Relaxed structures from a DFT study of rutile TiO2; (111) film strained 50% of the way to the lattice of SnO2

They can include metastable forms, forms that only their symmetry keeps from distorting, and reference structures, such as a clean host or a free molecule. Many lattices were held, and may come from another functional. Learned potentials proposed many of the starting structures, and made any amorphous part.

A crystal, started in the rutile structure (TiO2), loosely relaxed in PBEsol while clamped as a (111) film:
{"group": "Cm", "cell": {"a": 6.597, "b": 6.62, "c": 2.947, "beta": 92.51}, "sites": [["O", "2a", 0.2006, 0.5, 0.9959], ["O", "2a", 0.3102, 0, 0.985], ["O", "4b", 0.0039, 0.1953, 0.4922], ["Ti", "2a", 0.4954, 0.5, 0.0332], ["Ti", "2a", 0.4972, 0, 0.5315]]}

A crystal, started in the rutile structure (TiO2), relaxed in PBEsol while clamped as a (111) film:
{"group": "Cc", "cell": {"a": 13.241, "b": 6.62, "c": 6.594, "beta": 117.27}, "sites": [["O", "4a", 0.0026, 0.2492, 0.5562], ["O", "4a", 0.125, 0.4427, 0.3712], ["O", "4a", 0.1261, 0.0542, 0.3725], ["O", "4a", 0.2496, 0.2504, 0.1925], ["O", "4a", 0.2525, 0.253, 0.8063], ["O", "4a", 0.3745, 0.0554, 0.621], ["O", "4a", 0.3755, 0.4433, 0.6216], ["O", "4a", 0.4996, 0.2496, 0.4422], ["Ti", "4a", 0.1185, 0.2379, 0.8569], ["Ti", "4a", 0.2457, 0.2477, 0.4801], ["Ti", "4a", 0.3685, 0.2679, 0.1068], ["Ti", "4a", 0.4959, 0.2328, 0.731]]}

A crystal, started in the rutile structure (16 O and 8 Ti atoms), loosely relaxed in PBEsol while clamped as a (111) film:
24
Lattice="4.6638 4.6635 -0.2636 4.681 -4.681 0 -4.6552 0.0262 -5.7551" pbc="T T T"
O 3.271 -1.41 -5.919
O -1.417 -1.395 -5.774
O 3.786 0.918 -4.552
O 0.916 3.794 -4.555
Ti 2.277 2.485 -4.549
Ti 2.427 -2.449 -4.409
O 0.92 -0.877 -4.422
O -0.893 0.936 -4.423
Ti 4.641 0.146 -3.076
O 1.436 1.456 -3.06
O 3.255 3.264 -3.111
O 3.26 -1.418 -2.973
O 1.453 -3.225 -2.92
Ti 0.056 -0.112 -2.941
O 5.587 -0.903 -1.603
O 3.779 0.92 -1.607
Ti 2.207 2.322 -1.597
O 3.779 -3.754 -1.469
Ti 2.489 -2.298 -1.486
O 0.915 -0.888 -1.471
Ti 9.229 -0.074 -0.267
O 6.107 1.423 -0.233
Ti 4.799 0.065 -0.14
O 1.432 1.449 -0.115

A crystal, started in the rutile structure (TiO2), relaxed in r2SCAN+rVV10 while clamped as a (111) film:
{"group": "Cc", "cell": {"a": 13.284, "b": 6.598, "c": 6.57, "beta": 117.21}, "sites": [["O", "4a", 0.0019, 0.2492, 0.5544], ["O", "4a", 0.1245, 0.4437, 0.3702], ["O", "4a", 0.1253, 0.0548, 0.3714], ["O", "4a", 0.2487, 0.2499, 0.1908], ["O", "4a", 0.2518, 0.2519, 0.8045], ["O", "4a", 0.3743, 0.0555, 0.6204], ["O", "4a", 0.3746, 0.444, 0.6202], ["O", "4a", 0.4987, 0.25, 0.4406], ["Ti", "4a", 0.1197, 0.2388, 0.859], ["Ti", "4a", 0.2473, 0.2478, 0.4837], ["Ti", "4a", 0.3697, 0.2657, 0.1091], ["Ti", "4a", 0.4974, 0.2338, 0.7343]]}

A crystal, started in the rutile structure (TiO2), relaxed in LDA while clamped as a (111) film:
{"group": "Cc", "cell": {"a": 13.121, "b": 6.559, "c": 6.53, "beta": 117.13}, "sites": [["O", "4a", 0.0026, 0.2498, 0.554], ["O", "4a", 0.1249, 0.4443, 0.3704], ["O", "4a", 0.1251, 0.0546, 0.371], ["O", "4a", 0.2482, 0.25, 0.19], ["O", "4a", 0.2525, 0.2519, 0.804], ["O", "4a", 0.3742, 0.0545, 0.6202], ["O", "4a", 0.3751, 0.444, 0.6206], ["O", "4a", 0.4982, 0.2497, 0.4399], ["Ti", "4a", 0.1199, 0.2406, 0.8597], ["Ti", "4a", 0.2466, 0.2485, 0.4843], ["Ti", "4a", 0.3699, 0.2629, 0.1097], ["Ti", "4a", 0.4966, 0.2365, 0.7346]]}
